Relaxed surfaces of K2Ti3O6 (P21/m)

Miller indices refer to the conventional cell with roughly a = 9.0 Å, b = 4.0 Å, c = 8.8 Å, beta = 104.8°. A slab's termination, or an adsorbate's site, needn't be the most stable one. Unless it was free, the lattice is the bulk crystal's, which may come from another functional.

A (001) slab (16 K, 48 O and 24 Ti atoms, net moment 1.5 μB), relaxed in r2SCAN:
88
Lattice="8.2321 0 0 0.0803 8.9988 0 0 0 30.0244" pbc="T T F"
K 3.072 2.389 7.822
K 7.19 2.388 7.822
K 3.115 6.193 7.783
K 7.234 6.194 7.783
O 1.033 4.223 9.045
O 5.148 4.223 9.044
O 1.058 7.202 9.014
O 5.173 7.202 9.013
O 1.008 1.274 9.061
O 5.124 1.274 9.061
Ti 1.08 8.647 10.123
Ti 5.195 8.646 10.122
Ti 1.022 2.648 10.317
Ti 5.138 2.647 10.317
Ti 1.05 5.604 10.259
Ti 5.166 5.603 10.257
O 3.073 2.8 10.516
O 7.188 2.8 10.516
O 3.098 5.771 10.511
O 7.213 5.771 10.511
O 3.12 8.816 10.456
O 7.236 8.816 10.456
O 1.029 7.201 11.644
O 5.145 7.2 11.642
O 0.967 1.16 11.721
O 5.083 1.159 11.72
O 0.998 4.175 11.749
O 5.114 4.175 11.748
Ti 3.017 1.309 11.928
Ti 7.133 1.309 11.928
Ti 3.081 7.356 11.87
Ti 7.196 7.356 11.87
Ti 3.041 4.314 12.019
Ti 7.157 4.313 12.019
O 3.029 2.712 13.185
O 7.144 2.712 13.185
O 3.067 5.729 13.189
O 7.182 5.73 13.189
O 3.092 8.695 13.183
O 7.207 8.695 13.183
K 1.01 6.741 14.18
K 5.126 6.744 14.18
K 0.962 1.624 14.435
K 5.079 1.624 14.436
K 3.045 4.297 15.589
K 7.16 4.297 15.589
K 3.077 8.179 15.844
K 7.193 8.175 15.844
O 0.939 0.191 16.835
O 5.057 0.191 16.835
O 0.978 3.209 16.839
O 5.095 3.208 16.839
O 0.995 6.224 16.842
O 5.112 6.224 16.842
Ti 0.966 1.607 18.005
Ti 5.082 1.607 18.005
Ti 0.99 4.611 18.096
Ti 5.106 4.611 18.097
Ti 1.006 7.563 18.154
Ti 5.123 7.563 18.154
O 3.009 1.745 18.275
O 7.125 1.746 18.277
O 3.04 4.761 18.303
O 7.156 4.761 18.304
O 3.058 7.718 18.381
O 7.174 7.719 18.382
O 0.909 0.149 19.514
O 5.026 0.15 19.514
O 0.934 3.121 19.508
O 5.05 3.121 19.509
O 0.967 6.104 19.568
O 5.083 6.103 19.568
Ti 2.984 3.272 19.707
Ti 7.101 3.274 19.707
Ti 2.956 0.316 19.766
Ti 7.073 0.318 19.767
Ti 3.007 6.272 19.901
Ti 7.124 6.273 19.902
O 2.974 1.697 20.98
O 7.09 1.698 20.981
O 2.998 4.646 20.963
O 7.115 4.647 20.963
O 3.029 7.717 21.01
O 7.146 7.717 21.012
K 0.935 3.531 22.202
K 5.049 3.532 22.202
K 0.972 8.727 22.242
K 5.085 8.726 22.242
